Relaxed crystal structures

NaCa2Ta3O10 (I-4m2), relaxed in r2SCANh:
{"group": "I-4m2", "cell": {"a": 3.898, "c": 29.125}, "sites": [["Na", "2a", 0, 0, 0], ["Ca", "4f", 0, 0.5, 0.6723], ["Ta", "2c", 0, 0.5, 0.25], ["Ta", "4f", 0, 0.5, 0.1049], ["O", "4e", 0, 0, 0.1191], ["O", "4e", 0, 0, 0.2499], ["O", "4e", 0, 0, 0.3802], ["O", "4f", 0, 0.5, 0.044], ["O", "4f", 0, 0.5, 0.1832]]}

Sr5Ta4O15 (P-3c1), relaxed in r2SCANh:
{"group": "P-3c1", "cell": {"a": 5.654, "c": 23.002}, "sites": [["Sr", "2a", 0, 0, 0.25], ["Sr", "4d", "1/3", "2/3", 0.1399], ["Sr", "4d", "1/3", "2/3", 0.4722], ["Ta", "4c", 0, 0, 0.4077], ["Ta", "4d", "1/3", "2/3", 0.3021], ["O", "6f", 0.5418, 0, 0.25], ["O", "12g", 0.2103, 0.8797, 0.3453], ["O", "12g", 0.7691, 0.1002, 0.4436]]}

CaAlTaO5 (C2/c), relaxed in r2SCANh:
{"group": "C2/c", "cell": {"a": 6.708, "b": 8.922, "c": 7.354, "beta": 114.41}, "sites": [["Ca", "4e", 0, 0.1676, 0.25], ["Ta", "4b", 0.5, 0, 0.5], ["Al", "4e", 0, 0.1835, 0.75], ["O", "4e", 0.5, 0.0741, 0.75], ["O", "8f", 0.1915, 0.0582, 0.9125], ["O", "8f", 0.3965, 0.2037, 0.3873]]}

LuBeTaO5 (C2/c), relaxed in r2SCANh:
{"group": "C2/c", "cell": {"a": 6.33, "b": 8.554, "c": 7.109, "beta": 112.87}, "sites": [["Lu", "4e", 0, 0.1521, 0.25], ["Ta", "4b", 0.5, 0, 0.5], ["Be", "4e", 0, 0.1836, 0.75], ["O", "4e", 0.5, 0.0915, 0.75], ["O", "8f", 0.1758, 0.0606, 0.918], ["O", "8f", 0.3829, 0.2056, 0.3718]]}

Lu3Ta2O9(OH) (Cc), relaxed in r2SCANh:
{"group": "Cc", "cell": {"a": 25.955, "b": 5.685, "c": 5.302, "beta": 99.01}, "sites": [["Lu", "4a", 0, 0.8016, 0.25], ["Lu", "4a", 0.1919, 0.824, 0.3412], ["Lu", "4a", 0.8082, 0.7819, 0.1784], ["Ta", "4a", 0.0947, 0.3257, 0.2854], ["Ta", "4a", 0.9019, 0.3195, 0.1987], ["O", "4a", 0.0506, 0.4136, 0.5486], ["O", "4a", 0.9412, 0.3996, 0.9199], ["O", "4a", 0.0448, 0.1085, 0.1238], ["O", "4a", 0.9512, 0.1159, 0.3763], ["O", "4a", 0.1354, 0.4034, 0.0104], ["O", "4a", 0.8547, 0.4312, 0.4404], ["O", "4a", 0.1431, 0.1167, 0.4579], ["O", "4a", 0.853, 0.1012, 0.0465], ["O", "4a", 0.239, 0.099, 0.196], ["O", "4a", 0.2626, 0.6114, 0.2814], ["H", "4a", 0.2731, 0.7338, 0.1732]]}

Lu3Ta2O9(OH) (Pc), relaxed in r2SCANh:
{"group": "Pc", "cell": {"a": 13.092, "b": 5.563, "c": 5.266, "beta": 103.86}, "sites": [["Lu", "2a", 0, 0.784, 0.25], ["Lu", "2a", 0.3991, 0.7955, 0.4127], ["Lu", "2a", 0.6095, 0.7936, 0.098], ["Ta", "2a", 0.1915, 0.317, 0.309], ["Ta", "2a", 0.8, 0.3149, 0.1685], ["O", "2a", 0.098, 0.4273, 0.5386], ["O", "2a", 0.8825, 0.4097, 0.918], ["O", "2a", 0.0924, 0.0909, 0.1362], ["O", "2a", 0.9004, 0.1066, 0.3621], ["O", "2a", 0.2679, 0.3915, 0.039], ["O", "2a", 0.7035, 0.432, 0.3842], ["O", "2a", 0.299, 0.1191, 0.4994], ["O", "2a", 0.7035, 0.0908, 0.9851], ["O", "2a", 0.5018, 0.0523, 0.2562], ["O", "2a", 0.4692, 0.5646, 0.112], ["H", "2a", 0.4251, 0.6577, -0.0275]]}

Lu3Ta2O9(OH) (Pc), relaxed in r2SCANh:
{"group": "Pc", "cell": {"a": 13.382, "b": 5.472, "c": 5.271, "beta": 107.55}, "sites": [["Lu", "2a", 0, 0.7697, 0.25], ["Lu", "2a", 0.3984, 0.7216, 0.4456], ["Lu", "2a", 0.6078, 0.7189, 0.0654], ["Ta", "2a", 0.1933, 0.3021, 0.351], ["Ta", "2a", 0.8031, 0.2983, 0.1439], ["O", "2a", 0.1014, 0.4338, 0.5489], ["O", "2a", 0.8914, 0.426, 0.9342], ["O", "2a", 0.0953, 0.0832, 0.1418], ["O", "2a", 0.9006, 0.0844, 0.3557], ["O", "2a", 0.2859, 0.4304, 0.1513], ["O", "2a", 0.713, 0.4295, 0.3513], ["O", "2a", 0.2941, 0.097, 0.5534], ["O", "2a", 0.6973, 0.091, 0.9466], ["O", "2a", 0.5017, 0.5467, 0.2512], ["O", "2a", 0.4693, 0.0724, 0.3587], ["H", "2a", 0.421, 0.1576, 0.4339]]}

Lu3Ta2O9(OH) (P21/c), relaxed in r2SCANh:
{"group": "P2_1/c", "cell": {"a": 13.051, "b": 11.226, "c": 5.269, "beta": 103.69}, "sites": [["Lu", "4e", 0.0002, 0.3955, 0.2511], ["Lu", "4e", 0.4006, 0.3941, 0.4082], ["Lu", "4e", 0.6118, 0.4038, 0.0951], ["Ta", "4e", 0.1925, 0.1605, 0.3168], ["Ta", "4e", 0.8009, 0.1583, 0.1703], ["O", "4e", 0.1022, 0.2102, 0.5557], ["O", "4e", 0.8839, 0.2037, 0.9152], ["O", "4e", 0.0936, 0.05, 0.1394], ["O", "4e", 0.9022, 0.0532, 0.3604], ["O", "4e", 0.2734, 0.1994, 0.0564], ["O", "4e", 0.71, 0.2103, 0.4056], ["O", "4e", 0.2967, 0.0581, 0.5081], ["O", "4e", 0.6994, 0.0503, 0.9949], ["O", "4e", 0.5002, 0.0273, 0.2507], ["O", "4e", 0.4738, 0.2845, 0.1045], ["H", "4e", 0.4323, 0.3293, 0.9592]]}

Lu3Ta2O9(OH) (Pc), relaxed in r2SCANh:
{"group": "Pc", "cell": {"a": 25.453, "b": 5.52, "c": 5.268, "beta": 92.38}, "sites": [["Lu", "2a", 0, 0.7788, 0.25], ["Lu", "2a", 0.1995, 0.793, 0.2049], ["Lu", "2a", 0.3075, 0.8041, 0.8081], ["Lu", "2a", 0.4123, 0.791, 0.4002], ["Lu", "2a", 0.6074, 0.7802, 0.3556], ["Lu", "2a", 0.8037, 0.779, 0.3034], ["Ta", "2a", 0.0962, 0.3148, 0.2109], ["Ta", "2a", 0.5077, 0.3122, 0.3759], ["Ta", "2a", 0.704, 0.3108, 0.3263], ["Ta", "2a", 0.9003, 0.3106, 0.2731], ["O", "2a", 0.0494, 0.4291, 0.4847], ["O", "2a", 0.0466, 0.0884, 0.0879], ["O", "2a", 0.135, 0.3936, 0.9062], ["O", "2a", 0.1498, 0.114, 0.3479], ["O", "2a", 0.2527, 0.054, 0.0007], ["O", "2a", 0.2349, 0.5672, 0.8644], ["O", "2a", 0.3604, 0.0528, 0.6072], ["O", "2a", 0.3395, 0.5638, 0.4779], ["O", "2a", 0.4588, 0.4369, 0.6329], ["O", "2a", 0.4604, 0.0853, 0.2375], ["O", "2a", 0.55, 0.4161, 0.0928], ["O", "2a", 0.5579, 0.102, 0.5186], ["O", "2a", 0.6574, 0.4288, 0.5951], ["O", "2a", 0.654, 0.0903, 0.1924], ["O", "2a", 0.7465, 0.4158, 0.0416], ["O", "2a", 0.7539, 0.099, 0.4673], ["O", "2a", 0.8536, 0.4291, 0.5415], ["O", "2a", 0.8503, 0.09, 0.1397], ["O", "2a", 0.9427, 0.4155, -0.0116], ["O", "2a", 0.9502, 0.099, 0.4144], ["H", "2a", 0.2155, 0.6637, 0.7396], ["H", "2a", 0.3181, 0.6489, 0.3517]]}
